Relaxed surfaces of Li2Au (Fm-3m)

Miller indices refer to the conventional cell with roughly a = 6.0 Å. A slab's termination, or an adsorbate's site, needn't be the most stable one. Unless it was free, the lattice is the bulk crystal's, which may come from another functional.

A (210) slab (20 Au and 40 Li atoms), relaxed in PBEsol with the first 22 atoms held:
60
Lattice="7.4348 0 0 -2.4783 11.0832 0 0 0 27.7941" pbc="T T F"
Li 0 1.662 11.861
Li 1.239 4.433 11.861
Li 2.478 7.204 11.861
Li 3.717 9.975 11.861
Au 4.957 1.108 12.54
Au 0 6.65 12.54
Li 2.478 0.554 13.218
Li 3.717 3.325 13.218
Li 4.957 6.096 13.218
Li -1.239 8.867 13.218
Au 1.239 2.771 13.897
Au 3.717 8.312 13.897
Li 6.196 2.217 14.576
Li 0 4.987 14.576
Li 1.239 7.758 14.576
Li 2.478 10.529 14.576
Au 4.957 4.433 15.254
Au 0 9.975 15.254
Li 1.239 1.108 15.933
Li 2.478 3.879 15.933
Li 3.717 6.65 15.933
Li 4.957 9.421 15.933
Li 6.306 2.215 7.735
Au 3.667 1.773 8.395
Li 0.576 10.455 8.931
Au 0.97 1.061 8.998
Li 4.938 9.586 8.959
Li 2.201 3.88 9.085
Li 3.461 6.776 9.132
Li 5.616 0.567 9.833
Au 2.49 9.015 9.892
Au -0.171 3.325 9.959
Li 4.815 3.062 10.167
Li -1.228 5.624 10.196
Li 0.073 8.026 10.253
Li 2.712 1.678 10.914
Au 3.741 5.068 11.069
Au 4.973 7.769 11.073
Au -1.118 10.346 11.07
Li 1.169 9.604 12.204
Li 6.139 3.915 12.384
Li -1.182 7.168 15.41
Li 3.787 1.479 15.591
Au 6.074 0.738 16.724
Au -0.017 3.314 16.722
Au 1.216 6.015 16.725
Li 2.245 9.405 16.88
Li 4.883 3.057 17.541
Li 6.184 5.46 17.598
Li 0.141 8.021 17.627
Au 5.128 7.759 17.835
Au 2.466 2.069 17.902
Li -0.659 10.516 17.961
Li 1.495 4.307 18.662
Li 2.756 7.204 18.709
Li 0.019 1.497 18.835
Au 3.987 10.022 18.796
Li 4.381 0.628 18.863
Au 1.29 9.31 19.399
Li -1.349 8.868 20.059

A (210) slab (10 Au and 20 Li atoms), relaxed in PBEsol with the first 12 atoms held:
30
Lattice="6.0705 0 0 -3.0353 6.787 0 0 0 27.1154" pbc="T T F"
Li -1.518 3.394 11.182
Li 1.518 3.394 11.182
Au 0 1.357 11.861
Li -1.518 6.108 12.54
Li 1.518 6.108 12.54
Au 3.035 4.072 13.218
Li 1.518 2.036 13.897
Li 4.553 2.036 13.897
Au 3.035 0 14.576
Li -1.518 4.751 15.254
Li 1.518 4.751 15.254
Au 0 2.715 15.933
Li 3.233 0.409 7.764
Li -1.852 4.905 7.9
Au -0.133 0.394 8.135
Li 0.274 2.942 8.702
Au 3.059 2.848 9.073
Au -0.04 5.327 9.938
Li 1.597 0.746 9.978
Li 2.746 5.412 10.027
Li 4.317 0.878 10.134
Li 1.552 0.728 16.62
Li 4.535 0.717 16.619
Au 3.045 5.473 17.322
Li -1.447 3.459 18.003
Li 1.47 3.455 17.996
Au 3.055 1.447 18.605
Li -1.397 6.141 19.218
Li 1.439 6.141 19.235
Au 0.017 4.17 19.971

A (100) slab (10 Au and 20 Li atoms), relaxed in PBEsol:
30
Lattice="4.2925 0 0 0 8.585 0 0 0 29.3963" pbc="T T F"
Li 1.985 2.17 8.146
Li 1.985 6.463 8.146
Au 4.13 0.028 8.572
Au 4.13 4.32 8.572
Li 1.984 0.023 10.113
Li 4.131 2.173 10.117
Li 1.984 4.316 10.113
Li 4.131 6.465 10.117
Au 1.986 2.167 11.56
Au 1.986 6.459 11.56
Li 1.991 0.013 13.151
Li 4.134 2.145 13.155
Li 1.991 4.306 13.151
Li 4.134 6.438 13.155
Au 4.139 4.286 14.688
Au 4.139 8.578 14.688
Li 4.144 2.133 16.222
Li 1.994 4.265 16.226
Li 4.144 6.426 16.222
Li 1.994 8.558 16.226
Au 2 2.112 17.817
Au 2 6.404 17.817
Li 4.147 2.106 19.26
Li 2.002 4.255 19.263
Li 4.147 6.398 19.26
Li 2.002 8.548 19.263
Au 4.149 4.251 20.804
Au 4.149 8.544 20.804
Li 2.001 2.108 21.23
Li 2.001 6.401 21.23

A (111) slab (4 Au and 8 Li atoms), relaxed in PBEsol:
12
Lattice="4.2925 0 0 -2.1463 3.7174 0 0 0 26.4868" pbc="T T F"
Li 2.146 1.239 7.117
Au 0 0 7.945
Li 0 2.478 8.868
Li 0 0 10.575
Au 0 2.478 11.491
Li 2.146 1.239 12.355
Li 0 2.478 14.132
Au 2.146 1.239 14.996
Li 0 0 15.912
Li 2.146 1.239 17.618
Au 0 0 18.542
Li 0 2.478 19.37

A (311) slab (24 Au and 48 Li atoms), relaxed in PBEsol with the first 30 atoms held:
72
Lattice="7.4348 0 0 3.7174 12.3293 0 0 0 29.3202" pbc="T T F"
Li 4.957 0.747 11.686
Li 6.196 4.857 11.686
Li 7.435 8.967 11.686
Li 7.435 2.242 12.601
Li 8.674 6.351 12.601
Li 9.913 10.461 12.601
Au 4.957 2.989 13.059
Au 6.196 7.099 13.059
Au 7.435 11.208 13.059
Li 2.478 3.736 13.516
Li 3.717 7.846 13.516
Li 4.957 11.956 13.516
Li 3.717 1.121 14.431
Li 4.957 5.231 14.431
Li 6.196 9.34 14.431
Au 1.239 1.868 14.889
Au 2.478 5.978 14.889
Au 3.717 10.088 14.889
Li 6.196 2.615 15.346
Li 7.435 6.725 15.346
Li 8.674 10.835 15.346
Li 0 0 16.262
Li 1.239 4.11 16.262
Li 2.478 8.22 16.262
Au 4.957 0.747 16.719
Au 6.196 4.857 16.719
Au 7.435 8.967 16.719
Li 2.478 1.494 17.177
Li 3.717 5.604 17.177
Li 4.957 9.714 17.177
Li 6.704 11.459 7.981
Li 2.8 3.304 8.337
Li 6.318 4.887 9.022
Au 3.839 1.115 9.404
Li 1.204 1.355 9.359
Au 6.68 9.231 9.365
Li 4.152 9.982 9.383
Li 2.625 5.978 9.54
Li 8.91 10.869 9.94
Li 6.252 2.321 10.085
Au 7.696 6.75 10.298
Au 4.084 3.8 10.436
Li 5.144 7.31 10.43
Au 8.569 3.966 10.517
Li 6.281 11.511 10.655
Au 2.665 8.238 10.997
Au 3.709 12.169 11.02
Li 2.518 1.835 11.668
Li 4.851 9.613 11.96
Li 3.682 5.702 12.082
Li 3.778 3.346 15.819
Au 7.479 2.226 17.616
Li 9.819 10.502 17.809
Li 8.607 6.33 17.866
Li 5.88 7.221 17.942
Li 7.106 11.277 17.897
Li 4.955 3.004 18.267
Au 2.465 3.766 18.611
Au 3.346 7.88 18.727
Au 4.647 12.026 18.737
Li 7.231 4.234 19.142
Li 6.104 0.816 19.283
Au 3.499 1.078 19.417
Au 4.755 5.38 19.417
Li 8.274 8.697 19.403
Li 1.246 1.975 20.101
Au 7.277 6.49 20.109
Li 3.573 10.065 20.117
Au 8.672 11.103 20.071
Li 2.38 5.874 20.36
Li 5.099 7.634 20.718
Li 6.206 11.25 20.656
